Relaxed structures: K0.5Ag0.5NbO3/La0.5Y0.5Al0.5Sc0.5O3 on SrTiO3(001)

Each layer is strained to the substrate's lattice, and an alloy is one ordered cell. In a superlattice, the layers' middles were held while the interfaces relaxed.

A superlattice of the two layers (Ag6Al6K5La7Nb11O72Sc7Y6), relaxed in r2SCAN:
120
Lattice="5.524 0 0 0 5.524 0 0.1529 -0.1157 47.099" pbc="T T T"
O 3.885 1.041 0.025
Sc 2.773 2.792 0.039
Nb 5.49 0.038 0.117
O 4.518 3.851 0.21
O 0.191 0.21 2.01
Ag 5.521 2.712 2.011
K 2.796 5.423 2.035
O 2.462 2.673 2.088
O 4.278 4.027 3.786
O 4.007 1.256 3.975
Nb 2.72 2.667 3.983
O 1.538 4.334 4.054
Nb 5.527 5.427 4.075
O 1.203 1.544 4.306
K 2.739 0.015 6.023
Ag 5.456 2.742 6.029
O 2.949 2.869 6.031
O 5.39 5.344 6.013
O 1.241 1.521 7.79
Nb 5.524 0 7.999
O 4.002 1.24 7.999
Nb 2.762 2.762 7.999
O 1.522 4.284 7.999
O 4.283 4.003 8.207
O 0.103 0.171 9.998
O 2.591 2.659 9.998
Ag 5.544 2.742 9.998
K 2.79 5.496 9.998
O 4.283 4.003 11.789
Nb 5.524 0 11.998
O 4.002 1.24 11.998
Nb 2.762 2.762 11.998
O 1.522 4.284 11.998
O 1.241 1.521 12.207
K 2.734 0.028 13.998
Ag 5.504 2.782 13.998
O 2.933 2.865 13.998
O 5.421 5.353 13.998
O 1.22 1.544 15.748
O 4.01 1.272 16.009
Nb 2.744 2.684 15.963
O 1.534 4.309 15.99
Nb 5.532 5.438 16.011
O 4.258 4.03 16.211
O 0.134 0.197 17.991
O 2.519 2.639 17.98
Ag 5.577 2.689 17.952
K 2.792 5.475 17.962
O 4.4 3.882 19.624
Nb 2.841 2.816 19.942
Nb 5.527 0.037 20.026
O 3.911 1.08 19.995
O 1.641 4.325 20.109
O 1.282 1.448 20.302
O 3.11 2.864 21.86
O 5.256 5.282 21.935
La 2.727 0.103 22.12
Ag 5.525 2.812 22.208
O 1.214 1.435 23.594
O 1.608 4.425 23.785
Al 5.583 -0.055 23.981
Sc 2.763 2.736 23.954
O 4.055 1.088 24.134
O 4.443 3.975 24.392
O 0.425 0.233 25.815
Y 5.503 2.509 25.85
La 2.833 5.322 25.877
O 2.245 2.763 25.964
O 4.37 3.819 27.39
O 3.92 1.217 27.478
Sc 5.564 -0.014 27.808
Al 2.811 2.74 27.806
O 1.697 4.272 28.125
O 1.25 1.658 28.231
O 3.379 2.683 29.647
La 2.772 0.172 29.718
Y 0.109 2.991 29.742
O 5.141 5.263 29.821
O 1.112 1.559 31.25
O 1.587 4.37 31.333
Al 5.583 -0.045 31.651
Sc 2.821 2.717 31.651
O 4.054 1.065 31.969
O 4.53 3.876 32.052
O 0.502 0.173 33.493
Y 5.531 2.447 33.56
La 2.873 5.265 33.588
O 2.263 2.762 33.668
O 4.398 3.787 35.091
O 3.96 1.173 35.169
Sc 5.606 -0.062 35.513
Al 2.844 2.7 35.513
O 1.291 1.612 35.935
O 1.729 4.226 35.857
La 2.816 0.134 37.438
O 3.426 2.637 37.358
Y 0.157 2.952 37.466
O 5.186 5.227 37.533
O 1.159 1.524 38.962
O 1.633 4.33 39.046
Al 5.629 -0.079 39.349
Sc 2.87 2.68 39.354
O 4.103 1.031 39.672
O 4.576 3.841 39.755
O 0.549 0.137 41.17
Y 5.586 2.412 41.245
La 2.917 5.225 41.271
O 2.315 2.718 41.357
O 4.446 3.741 42.775
O 3.999 1.132 42.861
Sc 5.656 -0.103 43.157
Al 2.881 2.667 43.194
O 1.762 4.186 43.501
O 1.322 1.575 43.594
O 3.442 2.625 45.036
La 2.867 0.106 45.071
Y 0.166 2.914 45.101
O 5.244 5.168 45.146
O 1.256 1.443 46.578
O 1.689 4.258 46.708
